Relaxed structures: C2/c SrGa4O7(100) on P42/mnm SnO2(101)

1 cell of SrGa4O7(100) on 2 of SnO2(101), with [001] along [10-1]; the film is strained by +3.1% and +0.5% in the plane and −1.3% along its normal. The learned potential PET-MAD placed the film on the substrate, for up to three pairs of terminations. DFT then relaxed up to 6 Å on each side of the interface, with the rest of the substrate held and the rest of the film rigid, and the same atoms of each slab alone.

The interface (24 Ga, 98 O, 28 Sn and 6 Sr atoms), relaxed in r2SCAN+rVV10:
156
Lattice="0 5.7317 0 -9.5039 0 0 0 0 50.4" pbc="T T F"
O -8.627 0.989 7.072
O -3.876 0.989 7.072
O -8.009 3.851 7.07
O -3.257 3.851 7.07
Sn -7.309 2.227 7.944
Sn -2.557 2.227 7.944
Sn -9.322 5.092 7.944
Sn -4.57 5.092 7.944
O -6.218 0.513 8.642
O -1.466 0.513 8.642
O -5.663 3.379 8.645
O -0.911 3.379 8.645
O -8.049 2.027 9.825
O -3.297 2.027 9.825
O -8.584 4.892 9.826
O -3.832 4.892 9.826
Sn -7.097 0.357 10.551
Sn -2.345 0.357 10.551
Sn -4.784 3.222 10.552
Sn -0.032 3.222 10.552
O -5.679 1.568 11.372
O -0.927 1.568 11.372
O -6.204 4.433 11.37
O -1.452 4.433 11.37
O -8.052 0.232 12.399
O -3.3 0.232 12.399
O -8.58 3.098 12.399
O -3.828 3.098 12.399
Sn -4.752 1.436 13.212
Sn 0 1.436 13.212
Sn -7.128 4.302 13.212
Sn -2.376 4.302 13.212
O -6.204 2.64 14.024
O -1.452 2.64 14.024
O -5.676 5.506 14.024
O -0.923 5.506 14.024
O -8.58 1.306 15.056
O -3.828 1.306 15.056
O -8.052 4.172 15.056
O -3.3 4.172 15.056
Sn -7.128 2.51 15.869
Sn -2.376 2.51 15.869
Sn -4.752 5.376 15.869
Sn 0 5.376 15.869
O -6.204 0.848 16.681
O -1.452 0.848 16.681
O -5.676 3.714 16.681
O -0.923 3.714 16.681
O -8.052 2.38 17.713
O -3.3 2.38 17.713
O -8.58 5.246 17.713
O -3.828 5.246 17.713
Sn -7.128 0.718 18.526
Sn -2.376 0.718 18.526
Sn -4.752 3.584 18.526
Sn 0 3.584 18.526
O -5.676 1.922 19.338
O -0.923 1.922 19.338
O -6.204 4.788 19.338
O -1.452 4.788 19.338
O -8.036 0.599 20.392
O -3.26 0.617 20.387
O -8.621 3.482 20.387
O -3.844 3.465 20.392
Sn -4.764 1.776 21.17
Sn -0.01 1.804 21.187
Sn -7.116 4.641 21.171
Sn -2.366 4.67 21.187
O -5.582 0.042 21.894
O -6.297 2.908 21.894
O -0.854 0.099 21.984
O -1.521 2.965 21.983
O -3.892 1.649 23.088
O -8.679 1.773 23.075
O -7.989 4.514 23.088
O -3.202 4.638 23.074
Sn -7.058 2.813 23.826
Sn -2.458 2.859 23.817
Sn -9.421 5.725 23.818
Sn -4.822 5.68 23.826
O -6.483 0.965 24.283
O -5.398 3.832 24.282
O -1.435 1.259 24.627
O -0.94 4.124 24.626
O -8.585 0.39 25.789
O -3.295 3.256 25.786
O -6.859 2.83 26.035
O -5.02 5.697 26.035
Ga -6.701 0.952 26.229
Ga -5.177 3.817 26.226
Ga -0.652 1.2 26.301
Ga -1.724 4.066 26.299
O -0.632 2.811 27.102
O -1.745 5.676 27.103
O -6.532 1.015 28.188
O -5.341 3.881 28.18
Ga -0.279 2.816 28.921
Ga -2.094 5.678 28.922
Ga -6.465 2.68 29.119
Ga -5.408 5.54 29.119
O -3.734 0.503 29.362
O -8.142 3.372 29.354
O -0.83 1.176 29.474
O -1.545 4.039 29.479
Sr -2.985 2.426 30.745
O -5.624 2.458 30.744
Sr -8.877 5.31 30.735
O -6.245 5.282 30.74
O -1.58 0.885 32.197
O -0.757 3.767 32.198
O -8.253 1.452 32.258
Ga -6.537 2.034 32.272
O -3.619 4.307 32.277
Ga -5.336 4.889 32.277
Ga -0.346 2.105 32.858
Ga -2.012 4.962 32.864
O -5.379 0.839 33.158
O -6.491 3.699 33.17
O -0.623 2.203 34.706
O -1.738 5.061 34.717
Ga -5.103 0.942 35.009
Ga -6.768 3.8 35.018
Ga -1.78 1.011 35.596
O -3.496 1.599 35.593
Ga -0.578 3.867 35.603
O -8.367 4.454 35.615
O -6.358 2.137 35.675
O -5.537 5.022 35.682
Sr -7.737 0.595 37.138
O -0.872 0.627 37.136
Sr -4.126 3.479 37.128
O -1.493 3.451 37.132
Ga -1.806 0.275 38.65
O -5.509 1.936 38.59
O -8.373 2.512 38.632
Ga -0.551 3.133 38.648
O -6.332 4.786 38.589
O -3.486 5.381 38.627
Ga -5.1 0.271 39.278
Ga -6.757 3.131 39.282
O -1.698 1.945 39.571
O -0.657 4.81 39.56
O -5.07 0.112 41.101
O -6.787 2.973 41.103
Ga -2.008 2.167 41.382
Ga -0.347 5.032 41.374
O -3.623 2.686 41.995
O -8.233 5.556 41.977
O -1.465 0.576 42.121
O -0.889 3.444 42.121
Ga -5.419 2.486 42.285
Ga -6.44 5.351 42.28
Sr -8.379 2.149 42.748
Sr -3.48 5.016 42.753
O -6.175 1.174 43.31
O -5.686 4.042 43.309

The strained slab of C2/c SrGa4O7(100) alone (24 Ga, 42 O and 6 Sr atoms), relaxed in r2SCAN+rVV10:
72
Lattice="0 5.7317 0 -9.5039 0 0 0 0 30.72" pbc="T T F"
O -3.703 3.016 6.705
O -6.684 2.735 6.848
O -5.257 5.603 6.765
O -8.251 0.15 6.896
Ga -2.141 3.603 7.061
Ga -5.321 3.855 7.115
Ga -6.613 0.972 7.152
Ga -0.25 0.726 7.494
O -0.685 2.578 7.482
O -1.764 5.35 7.513
O -6.505 1.074 9.118
O -5.293 3.943 9.095
Ga -0.243 2.799 9.327
Ga -2.143 5.521 9.369
O -0.599 0.927 9.548
Ga -6.477 2.758 9.89
Ga -5.359 5.609 9.915
O -1.619 3.857 9.96
O -3.604 0.488 10.095
O -8.226 3.363 10.058
Sr -2.986 2.424 11.496
O -5.625 2.457 11.494
Sr -8.879 5.309 11.486
O -6.247 5.28 11.49
O -1.581 0.883 12.947
O -0.758 3.766 12.948
O -8.254 1.451 13.008
Ga -6.538 2.032 13.022
O -3.62 4.306 13.028
Ga -5.337 4.888 13.027
Ga -0.348 2.104 13.608
Ga -2.013 4.96 13.614
O -5.38 0.838 13.908
O -6.492 3.698 13.921
O -0.624 2.201 15.456
O -1.739 5.059 15.467
Ga -5.104 0.94 15.76
Ga -6.769 3.799 15.769
Ga -1.781 1.009 16.346
O -3.497 1.597 16.343
O -6.359 2.136 16.425
Ga -0.579 3.865 16.354
O -8.368 4.452 16.365
O -5.538 5.02 16.432
Sr -7.738 0.594 17.888
O -0.873 0.626 17.887
O -1.495 3.45 17.883
Sr -4.127 3.478 17.878
O -5.51 1.935 19.341
O -6.333 4.784 19.34
Ga -1.807 0.274 19.4
O -8.374 2.51 19.382
Ga -0.552 3.131 19.398
O -3.487 5.38 19.377
Ga -5.101 0.269 20.029
Ga -6.758 3.129 20.032
O -1.699 1.944 20.322
O -0.658 4.809 20.311
O -5.071 0.111 21.852
O -6.788 2.971 21.854
Ga -2.009 2.165 22.133
Ga -0.348 5.031 22.125
O -3.624 2.685 22.745
O -8.235 5.555 22.727
O -1.466 0.574 22.872
O -0.89 3.442 22.872
Ga -5.42 2.484 23.035
Ga -6.441 5.35 23.03
Sr -8.38 2.147 23.499
Sr -3.481 5.014 23.503
O -6.176 1.173 24.06
O -5.687 4.041 24.059

The interface (24 Ga, 98 O, 28 Sn and 6 Sr atoms), relaxed in r2SCAN+rVV10:
156
Lattice="0 5.7317 0 -9.5039 0 0 0 0 50.4" pbc="T T F"
O -8.627 0.989 7.081
O -3.876 0.989 7.081
O -8.009 3.851 7.08
O -3.257 3.851 7.08
Sn -7.309 2.227 7.953
Sn -2.557 2.227 7.953
Sn -9.322 5.092 7.954
Sn -4.57 5.092 7.954
O -6.218 0.513 8.652
O -1.466 0.513 8.652
O -5.663 3.379 8.654
O -0.911 3.379 8.654
O -8.049 2.027 9.835
O -3.297 2.027 9.835
O -8.584 4.892 9.836
O -3.832 4.892 9.836
Sn -7.097 0.357 10.56
Sn -2.345 0.357 10.56
Sn -4.784 3.222 10.561
Sn -0.032 3.222 10.561
O -5.679 1.568 11.381
O -0.927 1.568 11.381
O -6.204 4.433 11.38
O -1.452 4.433 11.38
O -8.052 0.232 12.409
O -3.3 0.232 12.409
O -8.58 3.098 12.409
O -3.828 3.098 12.409
Sn -4.752 1.436 13.221
Sn 0 1.436 13.221
Sn -7.128 4.302 13.221
Sn -2.376 4.302 13.221
O -6.204 2.64 14.033
O -1.452 2.64 14.033
O -5.676 5.506 14.033
O -0.923 5.506 14.033
O -8.58 1.306 15.066
O -3.828 1.306 15.066
O -8.052 4.172 15.066
O -3.3 4.172 15.066
Sn -7.128 2.51 15.878
Sn -2.376 2.51 15.878
Sn -4.752 5.376 15.878
Sn 0 5.376 15.878
O -6.204 0.848 16.69
O -1.452 0.848 16.69
O -5.676 3.714 16.69
O -0.923 3.714 16.69
O -8.052 2.38 17.723
O -3.3 2.38 17.723
O -8.58 5.246 17.723
O -3.828 5.246 17.723
Sn -7.128 0.718 18.535
Sn -2.376 0.718 18.535
Sn -4.752 3.584 18.535
Sn 0 3.584 18.535
O -5.676 1.922 19.347
O -0.923 1.922 19.347
O -6.204 4.788 19.347
O -1.452 4.788 19.347
O -8.046 0.61 20.384
O -3.301 0.572 20.375
O -3.827 3.437 20.375
O -8.586 3.475 20.384
Sn -9.499 1.821 21.193
Sn -4.724 1.769 21.185
Sn -2.404 4.635 21.185
Sn -7.133 4.687 21.193
O -0.931 0.124 21.904
O -6.197 2.99 21.903
O -5.662 0.131 22.003
O -1.466 2.997 22.004
O -8.577 1.609 23.055
O -3.864 1.7 23.088
O -8.055 4.474 23.055
O -3.263 4.566 23.087
Sn -6.987 2.753 23.728
Sn -0.141 5.619 23.729
Sn -2.341 2.853 23.893
Sn -4.787 5.718 23.893
O -1.349 1.204 24.641
O -5.778 4.069 24.64
O -6.327 1.158 24.687
O -0.801 4.025 24.688
O -3.997 0.314 25.794
O -3.13 3.181 25.796
Sr -0.857 2.336 26.695
Sr -6.272 5.201 26.693
Ga -4.128 2.087 26.926
Ga -3 4.954 26.93
O -8.485 0.794 27.206
O -8.149 3.663 27.204
O -5.736 1.647 27.642
O -1.393 4.513 27.649
O -2.835 1.125 27.941
Ga -7.421 2.147 27.926
O -4.295 3.992 27.942
Ga -9.211 5.012 27.935
O -7.785 2.305 29.721
O -8.845 5.17 29.733
Ga -2.763 1.084 29.806
Ga -4.364 3.948 29.808
O -1.137 1.733 30.427
O -5.988 4.595 30.438
O -3.943 2.319 30.547
O -3.186 5.187 30.546
Ga -8.954 1.125 30.574
Ga -7.674 3.982 30.575
O -8.001 0.713 32.062
Sr -5.361 0.681 32.063
O -8.622 3.537 32.058
Sr -1.75 3.565 32.053
O -3.133 2.022 33.516
O -3.957 4.871 33.515
Ga -8.913 0.288 33.59
O -5.996 2.562 33.596
Ga -7.713 3.144 33.595
O -1.126 5.439 33.576
Ga -2.723 0.36 34.176
Ga -4.389 3.217 34.182
O -8.867 1.954 34.488
O -7.756 4.826 34.476
O -2.999 0.457 36.024
O -4.115 3.315 36.035
Ga -9.144 2.055 36.337
Ga -7.479 4.928 36.328
Ga -2.955 2.121 36.921
O -1.24 2.708 36.933
Ga -4.156 4.997 36.914
O -5.872 5.585 36.911
O -8.735 0.392 36.993
O -7.914 3.277 37
Sr -6.502 1.734 38.446
O -3.87 1.706 38.45
O -3.249 4.614 38.454
Sr -0.609 4.582 38.456
O -1.272 0.798 39.889
O -5.892 3.671 39.856
O -7.88 0.299 39.967
Ga -4.14 4.294 40.032
Ga -3.017 1.413 40.059
O -8.904 3.234 40.399
Ga -9.248 1.359 40.617
Ga -7.36 4.369 40.573
O -4.206 0.229 40.849
O -2.99 3.098 40.825
O -7.728 4.545 42.427
O -8.8 1.583 42.458
Ga -9.239 3.435 42.461
Ga -4.18 0.308 42.837
Ga -2.877 3.192 42.795
Ga -7.351 0.555 42.894
O -2.812 1.425 43.078
O -1.235 3.993 43.082
O -4.239 4.288 43.166
O -5.796 1.135 43.289

The strained slab of C2/c SrGa4O7(100) alone (24 Ga, 42 O and 6 Sr atoms), relaxed in r2SCAN+rVV10:
72
Lattice="0 5.7317 0 -9.5039 0 0 0 0 30.72" pbc="T T F"
O -3.893 0.134 6.639
O -3.235 3.004 6.644
Sr -1.036 2.115 7.305
Sr -6.094 4.976 7.294
Ga -4.054 1.711 7.639
Ga -3.078 4.58 7.65
O -8.533 0.728 7.87
O -8.106 3.596 7.867
O -5.852 1.58 7.967
O -1.283 4.441 7.995
Ga -7.46 2.048 8.618
Ga -9.173 4.913 8.628
O -2.702 1.246 8.849
O -4.437 4.123 8.854
O -7.773 2.24 10.427
O -8.851 5.106 10.437
Ga -2.743 1.096 10.671
Ga -4.385 3.961 10.674
Ga -8.934 1.058 11.339
O -1.105 1.696 11.305
Ga -7.691 3.915 11.341
O -6.018 4.556 11.324
O -3.956 2.317 11.382
O -3.172 5.185 11.382
O -8.623 3.528 12.846
Sr -1.751 3.556 12.842
O -8.001 0.704 12.85
Sr -5.362 0.672 12.852
O -3.134 2.013 14.304
O -3.958 4.863 14.303
Ga -8.914 0.28 14.378
O -5.996 2.554 14.384
Ga -7.713 3.135 14.384
O -1.126 5.43 14.364
Ga -2.724 0.351 14.964
Ga -4.389 3.208 14.97
O -8.868 1.946 15.277
O -7.756 4.817 15.264
O -3 0.449 16.812
O -4.115 3.307 16.823
Ga -9.145 2.047 17.125
Ga -7.48 4.92 17.116
Ga -2.955 2.113 17.709
O -1.241 2.7 17.721
Ga -4.157 4.989 17.702
O -5.873 5.577 17.699
O -8.735 0.383 17.781
O -7.914 3.268 17.788
Sr -6.503 1.726 19.234
O -3.871 1.698 19.239
O -3.249 4.605 19.243
Sr -0.61 4.573 19.244
O -5.892 3.663 20.644
O -1.273 0.79 20.678
O -7.88 0.291 20.755
Ga -3.017 1.405 20.847
Ga -4.141 4.285 20.821
O -8.905 3.225 21.187
Ga -9.248 1.351 21.406
Ga -7.361 4.36 21.361
O -4.207 0.221 21.637
O -2.99 3.09 21.614
O -8.8 1.574 23.247
Ga -9.24 3.426 23.249
O -7.729 4.537 23.215
Ga -4.181 0.3 23.625
Ga -2.878 3.183 23.584
Ga -7.352 0.546 23.682
O -2.813 1.416 23.866
O -1.235 3.985 23.87
O -4.239 4.28 23.954
O -5.796 1.126 24.077
